Relaxed surfaces of MgMnNiF6 (Pmn21)

Miller indices refer to the conventional cell with roughly a = 3.1 Å, b = 4.7 Å, c = 14.2 Å. A slab's termination, or an adsorbate's site, needn't be the most stable one. Unless it was free, the lattice is the bulk crystal's, which may come from another functional.

A (001) slab (12 F, 2 Mg, 2 Mn and 2 Ni atoms, net moment 6 μB), relaxed in r2SCAN+U with the first 7 atoms held:
18
Lattice="3.1364 0 0 0 4.7282 0 0 0 28.0415" pbc="T T F"
F 1.568 2.16 11.759
Mn 0 1.188 12.766
F 1.568 0.2 13.762
F 0 2.67 14.28
Mg 1.568 3.557 15.181
F 0 4.468 16.066
F 1.568 2.116 16.537
F 1.568 1.813 7.088
Mg 0 1.244 8.035
F 1.568 0.169 8.881
F 0 2.589 9.441
Ni 1.568 3.54 10.322
F 0 4.456 11.233
Ni 0 1.185 17.439
F 1.568 0.262 18.338
F 0 2.495 18.928
Mn 1.568 3.577 19.878
F 0 4.229 20.925

A (010) slab (36 F, 6 Mg, 6 Mn and 6 Ni atoms, net moment 18 μB), relaxed in r2SCAN+U:
54
Lattice="3.1364 0 0 0 14.2393 0 0 0 28.0964" pbc="T T F"
F 0 3.081 7.078
F 0 7.72 7.17
F 0 12.836 7.274
Mn 1.568 2.414 8.114
Mg 1.568 7.187 8.135
Ni 1.568 12.069 8.148
F 0 10.976 8.905
F 0 6.15 9.028
F 0 1.308 9.05
F 1.568 8.552 9.522
F 1.568 3.88 9.625
F 1.568 13.288 9.693
Mg 0 0.01 10.516
Ni 0 4.832 10.502
Mn 0 9.572 10.492
F 1.568 0.943 11.368
F 1.568 5.766 11.409
F 1.568 10.605 11.438
F 0 3.433 11.922
F 0 8.05 11.968
F 0 12.934 11.993
Mg 1.568 7.124 12.844
Mn 1.568 2.417 12.881
Ni 1.568 11.999 12.876
F 0 6.227 13.743
F 0 11.046 13.737
F 0 1.409 13.862
F 1.568 8.529 14.235
F 1.568 3.927 14.359
F 1.568 13.347 14.353
Ni 0 4.879 15.22
Mn 0 9.537 15.215
Mg 0 0.004 15.252
F 1.568 0.93 16.129
F 1.568 5.815 16.104
F 1.568 10.553 16.174
F 0 3.486 16.659
F 0 8.063 16.729
F 0 12.885 16.688
Mn 1.568 2.453 17.604
Mg 1.568 7.13 17.58
Ni 1.568 11.951 17.594
F 0 6.168 18.404
F 0 11 18.471
F 0 1.432 18.574
F 1.568 8.428 19.046
F 1.568 13.27 19.069
F 1.568 3.856 19.191
Ni 0 4.949 19.949
Mg 0 0.067 19.961
Mn 0 9.534 19.982
F 1.568 5.716 20.822
F 1.568 0.6 20.926
F 1.568 10.201 21.019

A (001) slab (12 F, 2 Mg, 2 Mn and 2 Ni atoms, net moment 6 μB), relaxed in r2SCAN+U with the first 7 atoms held:
18
Lattice="3.1364 0 0 0 4.7282 0 0 0 28.0372" pbc="T T F"
F 0 4.468 11.467
F 1.568 2.116 11.938
Ni 0 1.186 12.843
F 1.568 0.287 13.758
F 0 2.568 14.28
Mn 1.568 3.54 15.287
F 0 4.528 16.282
F 1.568 1.892 7.127
Mn 0 1.223 8.164
F 1.568 0.12 9.104
F 0 2.64 9.71
Mg 1.568 3.554 10.58
F 1.568 2.068 16.813
Mg 0 1.167 17.704
F 1.568 0.24 18.568
F 0 2.548 19.112
Ni 1.568 3.574 19.967
F 0 4.249 20.905

A (013) slab (48 F, 8 Mg, 8 Mn and 8 Ni atoms, net moment 24 μB), relaxed in r2SCAN+U with the first 30 atoms held:
72
Lattice="3.1364 0 0 0 20.0988 0 0 0 27.1714" pbc="T T F"
Ni 0 0.846 11.866
F 1.568 2.144 11.886
F 1.568 6.094 11.92
Mn 0 7.497 11.918
F 1.568 8.896 11.895
Ni 1.568 10.89 11.861
F 1.568 12.885 11.914
Mg 0 14.155 11.935
F 1.568 15.42 11.927
Mn 1.568 17.538 11.909
F 1.568 19.662 11.875
Mg 1.568 4.121 11.95
F 0 10.876 13.143
F 0 4.137 13.22
F 0 17.53 13.312
F 0 0.804 13.86
F 0 14.212 13.913
F 0 7.471 14.036
F 1.568 2.9 15.225
Ni 0 4.183 15.216
F 1.568 5.481 15.236
F 1.568 12.233 15.245
Ni 1.568 14.227 15.211
Mn 1.568 0.776 15.259
Mg 1.568 7.458 15.3
F 1.568 9.431 15.27
Mn 0 10.834 15.268
F 1.568 16.222 15.264
Mg 0 17.492 15.285
F 1.568 18.757 15.277
F 0 14.203 7.21
F 0 7.577 7.262
F 0 0.762 7.368
F 1.568 5.475 8.387
Ni 1.568 7.528 8.428
F 1.568 11.986 8.411
Mn 1.568 14.199 8.449
F 1.568 16.423 8.377
Mg 1.568 0.807 8.469
F 1.568 2.832 8.456
F 1.568 9.567 8.51
F 1.568 18.882 8.548
Mn 0 4.162 8.62
Ni 0 17.644 8.576
Mg 0 10.784 8.652
F 0 7.474 9.808
F 0 0.853 9.878
F 0 14.182 9.953
F 0 17.52 10.518
F 0 10.885 10.571
F 0 4.141 10.683
F 0 14.211 16.5
F 0 7.455 16.566
F 0 0.796 16.658
F 0 4.139 17.216
F 0 17.503 17.267
F 0 10.885 17.371
Ni 0 7.559 18.513
Mg 0 0.699 18.57
F 1.568 8.796 18.582
Mn 0 14.166 18.556
Mn 1.568 4.123 18.712
F 1.568 6.339 18.713
F 1.568 15.487 18.722
Ni 1.568 17.535 18.655
F 1.568 19.578 18.671
F 1.568 1.903 18.816
Mg 1.568 10.813 18.778
F 1.568 12.843 18.785
F 0 17.563 19.823
F 0 10.735 19.878
F 0 4.144 19.951

A (012) slab (36 F, 6 Mg, 6 Mn and 6 Ni atoms, net moment 18 μB), relaxed in r2SCAN+U with the first 21 atoms held:
54
Lattice="3.1364 0 0 0 17.0933 0 0 0 27.4078" pbc="T T F"
F 1.568 7.232 11.558
Mg 0 8.473 11.828
F 1.568 9.714 12.068
F 0 5.021 12.37
Mn 1.568 11.795 12.465
F 0 1.506 12.578
F 1.568 13.885 12.848
Ni 0 15.144 13.091
F 1.568 16.413 13.365
Mg 1.568 1.246 13.815
F 0 8.141 13.778
F 0 11.512 13.839
F 1.568 3.187 14.173
Mn 0 4.563 14.445
F 1.568 5.939 14.697
F 0 14.712 15.038
F 0 1.013 15.064
Ni 1.568 7.901 15.054
F 1.568 9.848 15.497
Mg 0 11.089 15.767
F 1.568 12.33 16.007
F 0 9.098 7.274
Mn 1.568 9.174 8.493
F 1.568 11.369 8.704
F 0 15.902 8.661
Ni 0 12.539 9.202
F 1.568 13.743 9.433
Mg 1.568 15.769 9.756
F 0 5.553 9.871
F 0 8.975 9.905
F 1.568 0.667 10.129
Mn 0 1.958 10.56
F 1.568 3.277 10.6
Ni 1.568 5.311 11.038
F 0 12.021 11.07
F 0 15.533 11.14
F 0 7.632 16.317
Mn 1.568 14.394 16.414
F 0 4.153 16.511
F 1.568 16.538 16.892
Ni 0 0.707 16.992
F 1.568 1.877 17.324
F 0 10.63 17.667
F 0 14.299 17.779
Mg 1.568 3.856 17.885
F 1.568 5.841 18.261
Mn 0 7.199 18.332
F 1.568 8.433 18.8
F 0 3.547 18.941
Ni 1.568 10.488 19.048
F 1.568 12.475 19.253
Mg 0 13.717 19.668
F 0 10.344 20.211
F 1.568 14.67 20.266

A (110) slab (48 F, 8 Mg, 8 Mn and 8 Ni atoms, net moment 24 μB), relaxed in r2SCAN+U:
72
Lattice="5.6739 0 0 0 14.2393 0 0 0 23.8061" pbc="T T F"
F 0.986 3.698 7.216
F 3.797 12.927 7.202
F 3.709 3.174 7.322
F 3.689 8.068 7.338
F 0.846 8.434 7.322
F 0.851 13.383 7.331
Mn 2.198 11.996 7.933
Mn 5.031 4.579 7.962
Ni 2.122 2.388 8.078
Mg 2.144 7.265 8.112
Ni 4.975 9.307 8.075
Mg 4.964 14.153 8.096
F 3.281 5.692 8.608
F 0.482 10.853 8.607
F 0.407 1.44 8.74
F 3.273 0.889 8.775
F 0.527 6.196 8.804
F 3.356 10.365 8.771
F 1.969 3.206 9.878
F 4.899 3.782 9.894
F 2.04 7.983 9.926
F 4.9 8.551 9.916
F 2.071 12.795 9.876
F 4.788 13.36 9.872
Mn 0.35 11.779 10.533
Mg 3.158 0.03 10.604
Ni 0.324 2.287 10.606
Mn 3.179 4.793 10.551
Mg 0.375 7.098 10.628
Ni 3.217 9.449 10.619
F 1.502 0.861 11.359
F 4.326 1.434 11.36
F 1.47 5.662 11.384
F 4.4 6.285 11.387
F 1.554 10.284 11.375
F 4.318 10.906 11.37
F 0.258 3.165 12.431
F 3.169 3.787 12.436
F 0.31 7.981 12.447
F 3.16 8.554 12.447
F 0.342 12.782 12.422
F 3.086 13.405 12.419
Ni 4.269 2.329 13.187
Mg 4.328 7.15 13.202
Ni 1.488 9.407 13.2
Mg 1.437 14.218 13.178
Mn 1.462 4.66 13.273
Mn 4.307 11.913 13.255
F 5.446 0.864 13.88
F 2.586 1.431 13.89
F 5.415 5.675 13.93
F 2.698 6.24 13.934
F 5.517 10.326 13.928
F 2.588 10.902 13.912
F 4.131 3.245 15.035
F 4.213 8.009 15.031
F 1.285 13.315 15.002
F 1.405 8.56 15.066
F 1.331 3.734 15.199
F 4.205 12.812 15.198
Mg 5.342 0.146 15.694
Ni 2.511 2.188 15.731
Mg 2.522 7.034 15.71
Ni 5.364 9.508 15.728
Mn 2.455 11.699 15.844
Mn 5.288 4.876 15.873
F 3.797 0.948 16.468
F 0.966 1.314 16.484
F 0.961 6.263 16.475
F 3.777 10.294 16.484
F 3.689 5.807 16.605
F 0.826 10.818 16.59
